Tl4SnSe8 (R3m)

This crystal was modelled from In4SnSe8 (R3m; itself a constructed crystal) by replacing In by Tl.

How was it computed?
The geometry is from r2SCAN (VASP, 450 eV cutoff) under symmetry constraints. Values from PBEsol (GPAW) and the machine-learned potential PET-MAD-S 1.6 follow a separate relaxation.

Computing times, on virtual CPUs of a shared Intel Xeon server
Method | k-points | One run
r2SCAN (VASP) | 5×5×5 | not given
r2SCAN (GPAW) | 5×5×5 | 20 min on 8 CPUs
PBEsol (GPAW) | 5×5×5 | 3.1 min on 4 CPUs
r2SCAN-L (VASP) | 5×5×5 | not given
LAK (VASP) | 5×5×5 | not given
HSE12s (VASP) | 3×3×3 | not given
HSE06 (VASP) | 3×3×3 | not given
PET-MAD-S 1.6 | n/a | under 1 s on 1 CPU
One run is the wall time to compute the 13-atom cell from scratch, at fixed geometry with those k-points, plus any analysis of its bands, orbitals and charges, which differs between methods.

Where are the atoms?
{"space_group": "R3m (No. 160, hexagonal axes)", "abc_angstrom": [8.157, 8.157, 19.894], "angles": [90, 90, 120], "sites": [["Se", "3a", 0, 0, 0.3803], ["Se", "3a", 0, 0, 0.8625], ["Se", "9b", 0.3615, 0.1808, 0.0459], ["Se", "9b", 0.1712, 0.3423, 0.219], ["Tl", "3a", 0, 0, 0.9972], ["Tl", "9b", 0.0301, 0.5151, 0.1332], ["Sn", "3a", 0, 0, 0.621]]}

Sn has 6 Se at 2.67 to 2.82 Å.

What is known of its stability?
At 0 K, PET-MAD-S 1.6 finds it unstable against strain.

What does the calculation predict?
Formation energy (eV/atom): r2SCAN gives −0.203, PBEsol gives −0.126, PET-MAD-S 1.6 gives −0.227
Volume per atom (Å³): r2SCAN gives 29.39, PBEsol gives 28.49, PET-MAD-S 1.6 gives 29.05

It has no band gap in r2SCAN.